Relaxed crystal structures

In6Te5 (R-3m), relaxed in r2SCAN+rVV10:
{"group": "R-3m", "cell": {"a": 4.401, "c": 62.57}, "sites": [["In", "6c", 0, 0, 0.0225], ["In", "6c", 0, 0, 0.4143], ["In", "6c", 0, 0, 0.195], ["Te", "6c", 0, 0, 0.2884], ["Te", "6c", 0, 0, 0.1078], ["Te", "3b", 0, 0, 0.5]]}

In7Te (Fm-3m), relaxed in r2SCAN:
{"group": "Fm-3m", "cell": {"a": 9.636}, "sites": [["Te", "4a", 0, 0, 0], ["In", "4b", 0.5, 0.5, 0.5], ["In", "24d", 0, 0.25, 0.25]]}

In3Te4 (R-3m), relaxed in r2SCAN+rVV10:
{"group": "R-3m", "cell": {"a": 4.279, "c": 41.022}, "sites": [["In", "3a", 0, 0, 0], ["In", "6c", 0, 0, 0.4257], ["Te", "6c", 0, 0, 0.2907], ["Te", "6c", 0, 0, 0.1279]]}

In4Te5 (P-3m1), relaxed in r2SCAN+rVV10:
{"group": "P-3m1", "cell": {"a": 4.301, "c": 17.231}, "sites": [["Te", "1a", 0, 0, 0], ["In", "2d", "1/3", "2/3", 0.1066], ["Te", "2d", "2/3", "1/3", 0.2045], ["In", "2c", 0, 0, 0.3241], ["Te", "2d", "1/3", "2/3", 0.4079]]}

In5Te6 (R-3m), relaxed in r2SCAN+rVV10:
{"group": "R-3m", "cell": {"a": 4.3, "c": 62.89}, "sites": [["In", "3a", 0, 0, 0], ["In", "6c", 0, 0, 0.2749], ["In", "6c", 0, 0, 0.4516], ["Te", "6c", 0, 0, 0.362], ["Te", "6c", 0, 0, 0.0853], ["Te", "6c", 0, 0, 0.1921]]}
